Relaxed structures from a DFT study of one Cr atom on free-standing monolayer 1H-MoS2 with one Mo vacancy

They can include metastable forms and reference structures, such as a clean host or a free molecule. Learned potentials proposed many of the starting structures, and made any amorphous part.

A slab (CrMo26S54, net moment 2 μB), relaxed in r2SCAN+rVV10:
81
Lattice="14.2758 8.2421 0 -14.2758 8.2421 0 0 0 17" pbc="T T F"
S -3.171 1.83 6.941
S 3.168 1.83 6.939
S -4.76 4.577 6.945
S -1.583 4.569 6.943
S 1.58 4.569 6.943
S 4.758 4.578 6.944
S 7.933 4.58 6.945
S -9.53 7.327 6.942
S -6.349 7.327 6.945
S -3.173 7.322 6.945
S -0.001 7.323 6.945
S 3.172 7.322 6.944
S 6.348 7.327 6.945
S 9.528 7.327 6.944
S -7.932 10.073 6.944
S -4.756 10.075 6.945
S -1.587 10.074 6.944
S 1.584 10.074 6.943
S 4.755 10.075 6.944
S 7.931 10.073 6.945
S -3.167 12.83 6.944
S -0.001 12.825 6.94
S 3.164 12.83 6.941
S 6.341 12.821 6.944
S -0.002 1.763 6.99
S -12.752 7.362 6.989
S 12.749 7.362 6.991
Cr -0.001 0.001 8.5
Mo -1.587 2.738 8.501
Mo 1.585 2.737 8.499
Mo 4.756 2.746 8.499
Mo -6.348 5.495 8.5
Mo -3.171 5.488 8.501
Mo -0.001 5.489 8.5
Mo 3.169 5.488 8.5
Mo 6.346 5.494 8.501
Mo 9.522 5.497 8.502
Mo -11.114 8.247 8.498
Mo -7.939 8.242 8.499
Mo -4.76 8.241 8.501
Mo -1.588 8.241 8.5
Mo 1.586 8.241 8.5
Mo 4.758 8.241 8.5
Mo 7.936 8.242 8.501
Mo 11.112 8.247 8.502
Mo -6.345 10.989 8.501
Mo -3.17 10.995 8.501
Mo -0.001 10.991 8.499
Mo 3.168 10.995 8.499
Mo 6.343 10.989 8.5
Mo 9.517 10.988 8.501
Mo -1.579 13.744 8.5
Mo 1.577 13.743 8.499
Mo 4.752 13.739 8.499
S -0.001 1.762 10.01
S -12.751 7.362 10.009
S 12.75 7.362 10.011
S -3.171 1.831 10.061
S 3.168 1.83 10.059
S -4.76 4.578 10.057
S -1.583 4.569 10.058
S 1.581 4.568 10.057
S 4.758 4.577 10.056
S 7.933 4.58 10.057
S -9.531 7.327 10.056
S -6.35 7.327 10.056
S -3.173 7.323 10.056
S -0.001 7.324 10.055
S 3.171 7.322 10.056
S 6.347 7.327 10.056
S 9.528 7.327 10.059
S -7.933 10.073 10.056
S -4.756 10.075 10.056
S -1.586 10.074 10.056
S 1.585 10.074 10.055
S 4.754 10.075 10.055
S 7.93 10.073 10.057
S -3.166 12.831 10.058
S 0 12.824 10.059
S 3.165 12.83 10.057
S 6.34 12.822 10.055
